Relaxed structures: MgI2 on MoSTe

In the stack, the two sheets are strained by up to about 3% to share a cell.

The stack (I18Mg9Mo13S13Te13), relaxed in r2SCAN+rVV10:
66
Lattice="12.2815 0 0 -6.1407 10.6361 0 0 0 24.6735" pbc="T T F"
S 7.088 0.279 7.017
S 3.78 1.096 7.019
S 0.471 1.906 7.022
S 9.444 2.727 7.021
S 6.139 3.547 7.025
S 2.838 4.36 7.021
S -0.473 5.178 7.011
S 8.494 5.999 7.015
S 5.193 6.816 7.022
S 1.891 7.632 7.012
S -1.417 8.456 7.007
S -4.729 9.276 7.018
S 4.253 10.09 7.022
Mo -0.001 0.001 8.475
Mo 8.976 0.818 8.474
Mo 5.671 1.638 8.475
Mo 2.361 2.453 8.476
Mo -0.948 3.271 8.47
Mo 8.027 4.092 8.475
Mo 4.722 4.908 8.48
Mo 1.415 5.723 8.465
Mo -1.893 6.546 8.458
Mo 7.082 7.367 8.472
Mo 3.778 8.18 8.472
Mo 0.474 9 8.459
Mo -2.834 9.821 8.464
Te 7.088 0.264 10.339
Te 3.783 1.088 10.342
Te 0.468 1.911 10.347
Te 9.445 2.73 10.345
Te 2.826 4.362 10.346
Te -0.482 5.186 10.328
Te 8.503 6.01 10.335
Te 5.194 6.82 10.348
Te 1.882 7.63 10.331
Te -1.414 8.454 10.32
Te -4.717 9.278 10.34
Te 4.251 10.087 10.347
Te 6.142 3.546 10.353
I 2.35 1.353 14.301
I 6.45 1.361 14.303
I 10.545 1.358 14.289
I 0.317 4.895 14.301
I 4.409 4.902 14.292
I 8.499 4.887 14.289
I -1.741 8.433 14.32
I 6.445 8.434 14.297
I 2.364 8.452 14.301
Mg 0.295 0.17 16
Mg 4.413 0.167 16.006
Mg 8.529 0.165 16.002
Mg -1.765 3.733 16.006
Mg 2.352 3.732 16.001
Mg 6.468 3.731 16.004
Mg -3.788 7.238 16.006
Mg 0.334 7.238 16.006
Mg 4.409 7.259 16.003
I 0.304 2.537 17.686
I 4.404 2.54 17.683
I 8.499 2.53 17.695
I -1.735 6.077 17.695
I 2.364 6.081 17.7
I 6.451 6.079 17.7
I -3.789 9.622 17.684
I 0.318 9.621 17.687
I 4.407 9.62 17.7
